Relaxed point defects in BiSbS3 (Pnma)

Each is one defect in a periodic cell, named by the atoms that it adds and removes. Nearby atoms may have rearranged, and its site needn't be the most stable one. Unless it was free, the lattice is the bulk crystal's, which may come from another functional.

V in place of one Bi atom (Bi11S36Sb12V, charge -3, atomic moments summing to 2.6 μB), relaxed in HSE06:
60
Lattice="0 0 11.1336 11.3212 0 0 0 11.7961 0" pbc="T T T"
S 9.924 0.776 0.063
Sb 7.357 7.053 0.428
Sb 7.612 11.083 0.414
Sb 7.342 3.075 0.478
S 1.434 6.822 0.649
S 1.451 10.809 0.665
S 1.403 2.877 0.796
S 5.113 10.831 1.297
S 5.058 3 1.382
S 5.106 6.943 1.371
Bi 0.074 8.945 1.756
V 0.336 0.883 2.012
Bi 0.134 4.78 1.982
S 7.923 4.959 2.115
S 7.971 8.912 2.103
S 7.832 1.063 2.193
S 2.384 0.868 3.408
S 2.306 8.752 3.43
S 2.293 5.052 3.47
Bi 5.576 0.984 3.61
Bi 5.684 4.981 3.593
Bi 5.739 8.906 3.598
S 10.845 2.682 3.766
S 10.802 10.922 3.829
S 10.679 6.957 4.211
S 6.88 2.97 4.82
S 6.961 6.933 4.835
S 6.945 10.891 4.864
Sb 1.62 10.767 4.966
Sb 1.593 2.728 5.065
Sb 1.669 6.891 5.109
Sb 9.649 8.503 5.947
Sb 9.475 4.74 6.019
Sb 9.474 0.972 6.149
S 4.266 4.912 6.23
S 4.255 0.966 6.306
S 4.284 8.846 6.255
S 0.541 1.006 6.744
S 0.486 4.728 6.678
S 0.491 8.875 6.884
Bi 5.603 2.965 7.355
Bi 5.556 6.882 7.441
Bi 5.608 10.809 7.426
S 9.002 6.652 7.556
S 8.909 2.946 7.657
S 8.896 11.093 7.814
S 3.384 2.949 9.035
S 3.365 6.886 9.01
S 3.405 10.835 9.057
Bi 0.449 3.398 9.522
Bi 0.287 6.446 9.476
Bi 11.097 10.981 9.569
S 6.254 8.842 9.734
S 6.259 1.01 9.783
S 6.215 4.932 9.766
S 9.926 8.929 10.486
Sb 3.9 4.915 10.595
S 9.832 4.878 10.586
Sb 4.018 0.913 10.749
Sb 4.007 8.952 10.725

V in place of one Bi atom (Bi11S36Sb12V, charge -4, atomic moments summing to 3.2 μB), relaxed in HSE06:
60
Lattice="0 0 11.1336 11.3212 0 0 0 11.7961 0" pbc="T T T"
S 9.899 0.772 0.06
Sb 7.545 11.079 0.438
Sb 7.322 3.124 0.514
Sb 7.358 6.995 0.453
S 1.416 6.809 0.664
S 1.43 10.816 0.687
S 1.367 2.89 0.824
S 5.039 3.013 1.417
S 5.093 6.96 1.375
S 5.104 10.802 1.379
Bi 0.06 8.942 1.761
V 0.301 0.887 2.003
Bi 0.049 4.803 1.955
S 7.905 4.986 2.147
S 7.99 8.872 2.129
S 7.822 1.056 2.211
S 2.349 0.868 3.378
S 2.254 5.044 3.443
S 2.31 8.76 3.418
Bi 5.541 0.957 3.555
Bi 5.76 8.898 3.575
Bi 5.571 5.031 3.732
S 10.817 2.692 3.774
S 10.783 10.916 3.845
S 10.695 6.959 4.216
S 6.897 2.964 4.781
S 6.997 6.918 4.861
S 6.931 10.902 4.863
Sb 1.589 2.722 5.04
Sb 1.615 10.763 4.968
Sb 1.714 6.861 5.1
Sb 9.514 4.794 6.006
Sb 9.686 8.538 5.954
S 4.16 0.956 6.242
Sb 9.455 0.968 6.151
S 4.243 4.992 6.153
S 4.276 8.844 6.249
S 0.531 1.012 6.737
S 0.522 4.733 6.678
S 0.52 8.907 6.896
Bi 5.953 2.658 7.23
Bi 5.532 6.851 7.371
Bi 5.57 10.875 7.352
S 9.051 6.681 7.565
S 8.947 2.985 7.659
S 8.911 11.081 7.818
S 3.408 2.92 9.05
S 3.374 6.865 9.021
S 3.379 10.875 9.063
Bi 0.547 3.398 9.515
Bi 0.3 6.456 9.474
Bi 11.102 10.991 9.58
S 6.256 8.88 9.74
S 6.236 4.926 9.822
S 6.244 0.994 9.868
S 9.955 8.908 10.471
Sb 3.914 4.897 10.609
S 9.847 4.886 10.568
Sb 3.952 0.976 10.712
Sb 4.031 8.954 10.711

Ce in place of one Bi atom (Bi11CeS36Sb12, charge +1), loosely relaxed in r2SCAN+rVV10:
60
Lattice="0 0 11.1336 11.3212 0 0 0 11.7961 0" pbc="T T T"
Sb 7.386 2.988 0.421
Sb 7.374 6.898 0.441
Sb 7.39 10.807 0.42
S 1.408 6.87 0.643
S 1.29 2.932 0.728
S 1.294 10.8 0.72
S 5.128 2.938 1.412
S 5.095 6.885 1.4
S 5.125 10.835 1.407
Bi 0.043 4.95 1.872
Bi 0.045 8.803 1.869
Ce 11.236 0.974 1.99
S 8.124 0.987 2.102
S 8.026 4.925 2.103
S 8.028 8.847 2.103
S 2.344 0.976 3.367
S 2.309 4.926 3.432
S 2.313 8.826 3.427
Bi 5.803 0.999 3.724
Bi 5.774 4.929 3.68
Bi 5.78 8.865 3.675
S 10.737 2.876 4.074
S 10.73 10.889 4.067
S 10.733 6.876 4.228
S 7.078 2.982 4.931
S 7.056 6.903 4.914
S 7.081 10.823 4.927
Sb 1.712 2.917 5.039
Sb 1.708 10.816 5.028
Sb 1.723 6.868 5.111
Sb 9.592 8.834 6.049
Sb 9.583 0.995 6.087
Sb 9.599 4.951 6.051
S 4.274 0.958 6.2
S 4.248 4.883 6.216
S 4.253 8.837 6.215
S 0.579 0.986 6.94
S 0.588 4.855 6.924
S 0.577 8.899 6.929
Bi 5.53 6.866 7.441
Bi 5.547 2.936 7.459
Bi 5.556 10.792 7.455
S 8.991 2.951 7.722
S 9.002 6.892 7.678
S 8.99 10.826 7.726
S 3.295 2.937 9.032
S 3.311 6.879 9.043
S 3.304 10.819 9.031
Bi 11.271 10.806 9.239
Bi 11.261 2.964 9.262
Bi 11.307 6.892 9.264
S 6.225 0.977 9.749
S 6.223 4.906 9.743
S 6.226 8.848 9.741
S 9.934 4.955 10.433
S 9.937 8.833 10.428
S 9.996 0.975 10.54
Sb 3.946 0.964 10.702
Sb 3.94 4.887 10.706
Sb 3.945 8.843 10.707

Ce in place of one Bi atom (Bi11CeS36Sb12, charge -1, atomic moments summing to 1.5 μB), relaxed in r2SCAN+rVV10:
60
Lattice="0 0 11.1336 11.3212 0 0 0 11.7961 0" pbc="T T T"
Sb 7.372 2.987 0.432
Sb 7.364 10.843 0.415
Sb 7.445 6.919 0.456
S 1.445 6.87 0.608
S 1.331 3.002 0.654
S 1.325 10.717 0.651
S 5.089 2.947 1.394
S 5.124 6.893 1.394
S 5.088 10.83 1.393
Bi 0.036 4.972 1.822
Bi 0.006 8.757 1.808
Ce 11.185 0.974 1.959
S 8.054 0.995 2.107
S 8.001 4.916 2.116
S 8.014 8.872 2.112
S 2.373 0.969 3.406
S 2.325 4.948 3.441
S 2.318 8.805 3.422
Bi 5.735 1 3.718
Bi 5.724 4.942 3.674
Bi 5.728 8.854 3.673
S 10.742 2.937 4.087
S 10.736 10.82 4.104
S 10.748 6.878 4.27
S 7.044 2.977 4.9
S 7.055 6.906 4.891
S 7.052 10.833 4.898
Sb 1.711 10.809 5.029
Sb 1.702 2.92 5.052
Sb 1.748 6.876 5.124
Sb 9.537 0.971 6.106
Sb 9.624 4.925 6.051
Sb 9.619 8.838 6.063
S 4.294 0.961 6.239
S 4.284 4.889 6.236
S 4.287 8.838 6.234
S 0.557 0.989 6.919
S 0.59 4.855 6.967
S 0.578 8.886 6.989
Bi 5.574 6.868 7.442
Bi 5.616 2.931 7.466
Bi 5.624 10.804 7.459
S 8.972 2.936 7.72
S 9.002 6.878 7.687
S 8.974 10.84 7.734
S 3.335 2.945 9.012
S 3.324 6.88 9.019
S 3.326 10.8 9.006
Bi 11.304 2.904 9.315
Bi 11.293 6.894 9.274
Bi 0.043 10.892 9.292
S 6.242 4.915 9.745
S 6.24 8.847 9.748
S 6.19 0.973 9.759
S 9.946 8.844 10.435
S 9.903 0.976 10.492
S 9.931 4.951 10.469
Sb 3.869 0.951 10.683
Sb 3.943 4.884 10.693
Sb 3.938 8.826 10.698

Ce in place of one Bi atom (Bi11CeS36Sb12, charge -3), loosely relaxed in r2SCAN+rVV10:
60
Lattice="0 0 11.1336 11.3212 0 0 0 11.7961 0" pbc="T T T"
Sb 7.482 6.928 0.418
Sb 7.324 10.846 0.419
Sb 7.492 2.992 0.485
S 1.441 6.872 0.553
S 1.367 2.948 0.737
S 1.33 10.75 0.73
S 5.109 6.87 1.342
S 5.125 2.978 1.389
S 5.059 10.851 1.409
Bi 11.281 8.722 1.717
Bi 11.228 4.924 1.779
Ce 11.153 0.97 2.005
S 8.005 1.013 2.149
S 7.976 4.938 2.136
S 7.966 8.859 2.117
S 2.33 0.952 3.38
S 2.312 5.007 3.408
S 2.309 8.774 3.382
Bi 5.606 1.074 3.702
Bi 5.604 4.896 3.658
Bi 5.655 8.852 3.666
S 10.775 2.97 3.992
S 10.683 10.796 4.006
S 10.68 6.9 4.271
S 6.977 10.85 4.834
S 7.02 3 4.867
S 6.999 6.915 4.862
Sb 1.739 3.013 5.027
Sb 1.631 10.843 5.008
Sb 1.698 6.94 5.098
Sb 9.575 8.782 6.048
Sb 9.437 0.954 6.132
Sb 9.631 4.851 6.063
S 4.322 0.955 6.246
S 4.297 4.879 6.242
S 4.253 8.833 6.226
S 0.535 0.966 6.73
S 0.611 4.805 6.894
S 0.527 8.919 6.95
Bi 5.687 2.928 7.437
Bi 5.63 6.892 7.385
Bi 5.734 10.767 7.384
S 8.987 2.886 7.733
S 8.971 6.836 7.67
S 8.939 10.922 7.755
S 3.352 2.944 8.978
S 3.373 6.878 8.999
S 3.334 10.786 8.983
Bi 11.271 6.921 9.305
Bi 0.318 11.21 9.392
Bi 0.245 2.609 9.486
S 6.196 0.951 9.706
S 6.285 4.912 9.691
S 6.235 8.873 9.782
S 9.95 4.985 10.498
S 9.897 8.792 10.476
Sb 3.856 0.932 10.592
S 9.805 0.996 10.659
Sb 4.014 4.893 10.682
Sb 3.92 8.77 10.695

Ce in place of one Bi atom (Bi11CeS36Sb12, charge -2, atomic moments summing to 0.9 μB), loosely relaxed in r2SCAN+rVV10:
60
Lattice="0 0 11.1336 11.3212 0 0 0 11.7961 0" pbc="T T T"
Sb 7.393 2.999 0.408
Sb 7.54 6.952 0.385
Sb 7.36 10.854 0.395
S 1.47 6.884 0.595
S 1.357 2.956 0.737
S 1.365 10.746 0.745
S 5.14 6.885 1.323
S 5.091 2.95 1.36
S 5.075 10.827 1.365
Bi 0.036 4.986 1.84
Bi 11.308 8.755 1.78
Ce 11.134 0.97 2.01
S 8.003 0.991 2.117
S 7.988 4.921 2.1
S 7.99 8.864 2.106
S 2.335 0.98 3.392
S 2.324 4.983 3.438
S 2.316 8.808 3.423
Bi 5.659 1.007 3.649
Bi 5.694 4.943 3.604
Bi 5.673 8.837 3.61
S 10.73 2.977 4.046
S 10.708 10.795 4.062
S 10.704 6.886 4.262
S 7.009 2.978 4.833
S 7.032 6.907 4.837
S 7.009 10.83 4.819
Sb 1.673 10.846 5.022
Sb 1.677 2.986 5.053
Sb 1.684 6.938 5.159
Sb 9.453 0.966 6.129
Sb 9.614 4.891 6.067
Sb 9.606 8.858 6.084
S 4.329 0.941 6.229
S 4.294 4.873 6.216
S 4.3 8.823 6.217
S 0.527 0.993 6.773
S 0.59 4.833 6.917
S 0.572 8.898 6.951
Bi 5.691 2.927 7.392
Bi 5.612 6.855 7.38
Bi 5.734 10.791 7.361
S 8.963 2.895 7.729
S 8.979 6.87 7.688
S 8.948 10.877 7.744
S 3.35 10.786 8.947
S 3.345 2.95 8.951
S 3.359 6.869 8.979
Bi 11.233 6.893 9.354
Bi 0.399 11.229 9.43
Bi 0.203 2.634 9.488
S 6.19 0.97 9.718
S 6.272 4.897 9.704
S 6.267 8.849 9.726
S 9.942 4.965 10.544
S 9.904 8.776 10.52
Sb 3.829 0.95 10.569
S 9.818 0.954 10.615
Sb 3.977 4.899 10.652
Sb 3.969 8.779 10.671

Ce in place of one Bi atom (Bi11CeS36Sb12, atomic moments summing to 1 μB), relaxed in r2SCAN+rVV10:
60
Lattice="0 0 11.1336 11.3212 0 0 0 11.7961 0" pbc="T T T"
Sb 7.389 2.992 0.415
Sb 7.389 6.912 0.437
Sb 7.387 10.827 0.411
S 1.359 3.006 0.639
S 1.423 6.868 0.606
S 1.349 10.73 0.633
S 5.113 2.954 1.379
S 5.102 6.888 1.379
S 5.111 10.827 1.38
Bi 0.084 4.933 1.826
Bi 0.08 8.817 1.819
Ce 11.192 0.985 1.944
S 8.07 0.993 2.097
S 8.024 4.924 2.098
S 8.026 8.856 2.101
S 2.376 0.973 3.399
S 2.328 4.935 3.434
S 2.325 8.814 3.424
Bi 5.753 1.003 3.711
Bi 5.765 4.936 3.67
Bi 5.77 8.869 3.665
S 10.754 2.92 4.1
S 10.747 10.833 4.1
S 10.734 6.88 4.239
S 7.066 2.979 4.899
S 7.061 6.908 4.896
S 7.069 10.837 4.899
Sb 1.726 2.91 5.047
Sb 1.722 10.819 5.033
Sb 1.723 6.869 5.121
Sb 9.609 4.941 6.029
Sb 9.605 8.823 6.03
Sb 9.583 0.984 6.1
S 4.297 0.962 6.219
S 4.272 4.888 6.218
S 4.272 8.838 6.215
S 0.584 0.979 6.939
S 0.577 4.886 6.954
S 0.571 8.867 6.956
Bi 5.552 6.869 7.44
Bi 5.588 2.944 7.451
Bi 5.586 10.79 7.45
S 8.972 2.945 7.706
S 8.989 6.884 7.671
S 8.972 10.826 7.712
S 3.319 2.939 9.001
S 3.309 6.884 9.005
S 3.318 10.819 9.001
Bi 11.281 6.893 9.239
Bi 11.262 2.966 9.273
Bi 11.267 10.806 9.258
S 6.228 0.978 9.744
S 6.233 4.914 9.73
S 6.232 8.848 9.735
S 9.915 4.946 10.429
S 9.911 8.837 10.424
S 9.94 0.979 10.46
Sb 3.938 0.966 10.677
Sb 3.934 4.886 10.676
Sb 3.931 8.845 10.681

Ce in place of one Bi atom (Bi11CeS36Sb12, charge +1), relaxed in HSE06:
60
Lattice="0 0 11.1336 11.3212 0 0 0 11.7961 0" pbc="T T T"
Sb 7.373 2.996 0.418
Sb 7.354 6.905 0.437
Sb 7.374 10.816 0.421
S 1.394 6.866 0.644
S 1.267 2.934 0.745
S 1.264 10.8 0.737
S 5.145 2.936 1.394
S 5.107 6.888 1.381
S 5.142 10.838 1.392
Bi 0.073 4.947 1.883
Bi 0.073 8.799 1.873
Ce 11.271 0.975 1.979
S 8.115 0.99 2.073
S 7.998 4.931 2.07
S 7.999 8.847 2.071
S 2.311 0.975 3.376
S 2.271 4.93 3.463
S 2.269 8.817 3.456
Bi 5.874 1.001 3.725
Bi 5.82 4.927 3.671
Bi 5.822 8.868 3.669
S 10.743 2.848 4.047
S 10.74 10.909 4.043
S 10.732 6.878 4.255
S 7.078 2.992 4.932
S 7.049 6.904 4.905
S 7.079 10.816 4.93
Sb 1.681 2.904 5.02
Sb 1.679 10.82 5.008
Sb 1.694 6.862 5.121
Sb 9.589 1 6.109
Sb 9.624 4.963 6.051
Sb 9.616 8.824 6.056
S 4.29 0.958 6.197
S 4.253 4.884 6.225
S 4.255 8.833 6.224
S 0.561 0.987 6.916
S 0.577 4.848 6.908
S 0.567 8.908 6.91
Bi 5.486 6.865 7.446
Bi 5.5 2.935 7.468
Bi 5.506 10.791 7.465
S 9.018 2.947 7.703
S 9.031 6.892 7.65
S 9.018 10.834 7.705
S 3.326 2.934 9.071
S 3.341 6.876 9.081
S 3.33 10.817 9.067
Bi 11.237 10.811 9.235
Bi 11.227 2.964 9.258
Bi 11.278 6.893 9.262
S 6.219 0.977 9.767
S 6.218 4.9 9.762
S 6.219 8.853 9.763
S 9.949 4.956 10.425
S 9.948 8.836 10.418
S 10.012 0.977 10.555
Sb 3.974 0.957 10.709
Sb 3.971 4.883 10.711
Sb 3.971 8.836 10.712

Ce in place of one Bi atom (Bi11CeS36Sb12, atomic moments summing to 1 μB), relaxed in HSE06:
60
Lattice="0 0 11.1336 11.3212 0 0 0 11.7961 0" pbc="T T T"
Sb 7.358 3.007 0.414
Sb 7.356 6.914 0.433
Sb 7.359 10.83 0.41
S 1.325 3.014 0.648
S 1.423 6.867 0.605
S 1.332 10.717 0.642
S 5.118 2.948 1.37
S 5.105 6.891 1.37
S 5.118 10.833 1.37
Bi 0.128 4.947 1.84
Bi 0.124 8.801 1.833
Ce 11.194 0.973 1.966
S 8.026 0.998 2.059
S 7.99 4.93 2.066
S 7.989 8.854 2.064
S 2.36 0.974 3.426
S 2.296 4.929 3.467
S 2.293 8.817 3.461
Bi 5.802 1.005 3.715
Bi 5.806 4.936 3.657
Bi 5.809 8.869 3.657
S 10.763 2.922 4.113
S 10.762 10.832 4.117
S 10.738 6.879 4.254
S 7.058 2.985 4.89
S 7.048 6.908 4.882
S 7.06 10.834 4.889
Sb 1.705 2.892 5.036
Sb 1.708 10.832 5.028
Sb 1.693 6.863 5.115
Sb 9.632 4.953 6.025
Sb 9.626 8.819 6.024
Sb 9.602 0.992 6.095
S 4.319 0.963 6.222
S 4.285 4.887 6.222
S 4.282 8.836 6.22
S 0.569 0.983 6.922
S 0.568 4.878 6.929
S 0.558 8.874 6.93
Bi 5.512 6.869 7.443
Bi 5.55 2.944 7.453
Bi 5.549 10.788 7.453
S 9.015 6.886 7.643
S 9.014 2.947 7.673
S 9.016 10.828 7.676
S 3.357 2.936 9.037
S 3.348 6.879 9.042
S 3.357 10.817 9.037
Bi 11.242 6.891 9.226
Bi 11.23 2.972 9.268
Bi 11.238 10.806 9.258
S 6.222 4.909 9.742
S 6.223 8.849 9.749
S 6.217 0.979 9.761
S 9.931 4.948 10.429
S 9.926 8.835 10.421
S 9.95 0.984 10.466
Sb 3.96 0.961 10.687
Sb 3.964 4.877 10.686
Sb 3.962 8.84 10.686

Ce in place of one Bi atom (Bi11CeS36Sb12, charge -1, atomic moments summing to 1.5 μB), relaxed in HSE06:
60
Lattice="0 0 11.1336 11.3212 0 0 0 11.7961 0" pbc="T T T"
Sb 7.341 3.004 0.425
Sb 7.331 10.85 0.414
Sb 7.421 6.932 0.458
S 1.464 6.875 0.602
S 1.31 2.999 0.654
S 1.31 10.716 0.651
S 5.099 2.943 1.377
S 5.137 6.894 1.379
S 5.094 10.839 1.379
Bi 0.099 4.984 1.82
Bi 0.055 8.744 1.803
Ce 11.178 0.97 1.966
S 8.017 0.999 2.076
S 7.97 4.92 2.081
S 7.982 8.875 2.082
S 2.343 0.965 3.432
S 2.298 4.949 3.476
S 2.29 8.8 3.458
Bi 5.78 1.005 3.725
Bi 5.767 4.944 3.657
Bi 5.768 8.86 3.66
S 10.747 2.94 4.083
S 10.745 10.816 4.098
S 10.748 6.878 4.293
S 7.038 2.986 4.892
S 7.041 6.909 4.878
S 7.046 10.834 4.889
Sb 1.673 2.9 5.044
Sb 1.688 10.817 5.016
Sb 1.714 6.872 5.125
Sb 9.557 0.977 6.117
Sb 9.648 4.928 6.055
Sb 9.643 8.844 6.073
S 4.321 0.958 6.246
S 4.293 4.883 6.243
S 4.297 8.835 6.239
S 0.547 0.989 6.895
S 0.579 4.84 6.953
S 0.569 8.901 6.971
Bi 5.527 6.863 7.447
Bi 5.582 2.933 7.473
Bi 5.595 10.797 7.468
S 8.998 2.924 7.695
S 9.02 6.88 7.662
S 9.007 10.854 7.709
S 3.362 2.943 9.039
S 3.359 10.793 9.031
S 3.362 6.875 9.054
Bi 11.269 2.888 9.336
Bi 11.239 6.897 9.262
Bi 0.022 10.911 9.319
S 6.177 0.973 9.768
S 6.241 4.909 9.756
S 6.241 8.847 9.763
S 9.888 0.97 10.511
S 9.946 4.963 10.471
S 9.955 8.833 10.451
Sb 3.886 0.939 10.67
Sb 3.98 4.871 10.693
Sb 3.979 8.819 10.698

Ce in place of one Bi atom (Bi11CeS36Sb12, charge -2, atomic moments summing to 1 μB), relaxed in HSE06:
60
Lattice="0 0 11.1336 11.3212 0 0 0 11.7961 0" pbc="T T T"
Sb 7.354 3.022 0.403
Sb 7.484 6.965 0.393
Sb 7.327 10.863 0.389
S 1.491 6.881 0.598
S 1.362 2.968 0.728
S 1.382 10.741 0.737
S 5.1 2.958 1.346
S 5.142 6.887 1.305
S 5.086 10.823 1.352
Bi 0.093 4.996 1.825
Bi 0.044 8.744 1.761
Ce 11.137 0.965 2.042
S 7.972 0.994 2.079
S 7.951 4.927 2.069
S 7.951 8.864 2.075
S 2.322 0.979 3.438
S 2.307 4.973 3.463
S 2.3 8.809 3.454
Bi 5.706 1.005 3.646
Bi 5.734 4.945 3.592
Bi 5.712 8.835 3.601
S 10.727 2.991 4.041
S 10.715 10.779 4.055
S 10.708 6.883 4.26
S 6.99 2.981 4.827
S 7.015 6.902 4.831
S 6.987 10.824 4.816
Sb 1.638 2.985 5.047
Sb 1.646 10.844 5.013
Sb 1.65 6.935 5.14
Sb 9.468 0.974 6.129
Sb 9.631 4.892 6.077
Sb 9.63 8.872 6.094
S 4.342 0.947 6.227
S 4.301 4.876 6.226
S 4.312 8.822 6.226
S 0.507 0.996 6.746
S 0.575 4.832 6.896
S 0.57 8.886 6.919
Bi 5.648 2.931 7.397
Bi 5.57 6.851 7.385
Bi 5.683 10.792 7.365
S 8.98 2.888 7.692
S 8.997 6.873 7.662
S 8.961 10.885 7.694
S 3.386 2.943 8.982
S 3.397 6.864 9.014
S 3.397 10.784 8.981
Bi 11.17 6.889 9.366
Bi 0.198 2.614 9.513
Bi 0.409 11.271 9.465
S 6.19 0.97 9.736
S 6.266 4.89 9.718
S 6.269 8.847 9.74
Sb 3.865 0.938 10.56
S 9.826 0.948 10.629
S 9.935 4.986 10.57
S 9.897 8.743 10.566
Sb 4.008 4.886 10.652
Sb 4.007 8.773 10.673
